Relaxed crystal structures

HgI2Cl (P1), relaxed in rev-vdW-DF2:
{"group": "P1", "cell": {"a": 6.777, "b": 7.083, "c": 7.332, "alpha": 63.51, "beta": 74.09, "gamma": 68.73}, "sites": [["Hg", "1a", 0, 0, 0], ["Hg", "1a", 0.3894, 0.41, 0.8025], ["I", "1a", 0.3699, 0.8337, 0.6], ["I", "1a", 0.5073, 0.3611, 0.3283], ["I", "1a", 0.925, 0.4251, 0.7792], ["I", "1a", 0.9065, 0.083, 0.4497], ["Cl", "1a", 0.0428, 0.6205, 0.1812], ["Cl", "1a", 0.4916, 0.0242, 0.9984]]}

Cd3I5Cl (P31m), relaxed in rev-vdW-DF2:
{"group": "P31m", "cell": {"a": 7.27, "c": 6.785}, "sites": [["Cd", "3c", 0.3246, 0, 0], ["Cl", "1a", 0, 0, 0.2045], ["I", "2b", "1/3", "2/3", 0.2532], ["I", "3c", 0.6678, 0, 0.7414]]}

CaICl (C2/m), relaxed in rev-vdW-DF2:
{"group": "I2/m", "cell": {"a": 7.313, "b": 4.305, "c": 13.184, "beta": 99.6}, "sites": [["Ca", "4i", 0.9872, 0.5, 0.248], ["Cl", "4i", 0.6931, 0.5, 0.3518], ["I", "4i", 0.2087, 0, 0.392]]}

GeICl (Pnma), relaxed in rev-vdW-DF2:
{"group": "Pnma", "cell": {"a": 8.553, "b": 4.102, "c": 10.308}, "sites": [["Ge", "4c", 0.4023, 0.25, 0.1528], ["Cl", "4c", 0.1512, 0.25, 0.4514], ["I", "4c", -0.0113, 0.25, 0.8268]]}

Pb2I3Cl (Pmn21), relaxed in rev-vdW-DF2:
{"group": "Pmn2_1", "cell": {"a": 4.477, "b": 9.074, "c": 10.591}, "sites": [["Pb", "2a", 0, 0.085, 0.125], ["Pb", "2a", 0, 0.6245, 0.3071], ["Cl", "2a", 0, 0.9004, 0.4167], ["I", "2a", 0, 0.4184, 0.0244], ["I", "2a", 0, 0.7727, 0.7989], ["I", "2a", 0, 0.2228, 0.6317]]}

SnICl (Pmn21), relaxed in rev-vdW-DF2:
{"group": "Pmn2_1", "cell": {"a": 4.276, "b": 9.21, "c": 10.17}, "sites": [["Sn", "2a", 0, 0.1042, 0.13], ["Sn", "2a", 0, 0.6648, 0.2799], ["Cl", "2a", 0, 0.9101, 0.4081], ["I", "2a", 0, 0.4112, 0.0112], ["I", "2a", 0, 0.7668, 0.8081], ["Cl", "2a", 0, 0.2083, 0.6453]]}

Sn6I5Cl7 (Pmn21), relaxed in rev-vdW-DF2:
{"group": "Pmn2_1", "cell": {"a": 13.03, "b": 8.467, "c": 10.041}, "sites": [["Sn", "2a", 0, 0.1004, 0.1465], ["Sn", "4b", 0.3415, 0.1, 0.1523], ["Sn", "2a", 0, 0.5974, 0.3473], ["Sn", "4b", 0.3308, 0.6046, 0.3502], ["Cl", "2a", 0, 0.8974, 0.4417], ["Cl", "4b", 0.3319, 0.8986, 0.4428], ["Cl", "2a", 0, 0.3976, 0.0481], ["Cl", "4b", 0.3363, 0.3942, 0.0537], ["Cl", "2a", 0, 0.7772, 0.7998], ["I", "4b", 0.3331, 0.7545, 0.8296], ["I", "2a", 0, 0.2583, 0.6646], ["I", "4b", 0.3351, 0.257, 0.6608]]}

In2ICl (I-4m2), relaxed in r2SCAN+rVV10:
{"group": "I-4m2", "cell": {"a": 4.602, "c": 24.486}, "sites": [["In", "4f", 0, 0.5, 0.0826], ["I", "4f", 0, 0.5, 0.9473], ["In", "4e", 0, 0, 0.1845], ["Cl", "4e", 0, 0, 0.2964]]}

Tl2ICl (I-4m2), relaxed in r2SCAN+rVV10:
{"group": "I-4m2", "cell": {"a": 4.684, "c": 24.86}, "sites": [["Tl", "4f", 0, 0.5, 0.0798], ["I", "4f", 0, 0.5, 0.945], ["Tl", "4e", 0, 0, 0.187], ["Cl", "4e", 0, 0, 0.3036]]}

SnICl (Pnma), relaxed in rev-vdW-DF2:
{"group": "Pnma", "cell": {"a": 8.926, "b": 12.788, "c": 10.491}, "sites": [["Sn", "4c", 0.3859, 0.25, 0.156], ["Sn", "8d", 0.3809, 0.5825, 0.1709], ["I", "4c", 0.1988, 0.25, 0.4542], ["Cl", "8d", 0.1415, 0.5881, 0.4491], ["Cl", "4c", 0.0149, 0.25, 0.8041], ["I", "8d", -0.0391, 0.5849, 0.8368]]}

Sn3I4Cl2 (Pnma), relaxed in rev-vdW-DF2:
{"group": "Pnma", "cell": {"a": 8.885, "b": 13.1, "c": 10.672}, "sites": [["Sn", "4c", 0.3704, 0.25, 0.1595], ["Sn", "8d", 0.3731, 0.5765, 0.1555], ["I", "4c", 0.1821, 0.25, 0.4469], ["Cl", "8d", 0.1426, 0.5848, 0.4526], ["I", "4c", 0.0074, 0.25, 0.8232], ["I", "8d", -0.0208, 0.5842, 0.8307]]}
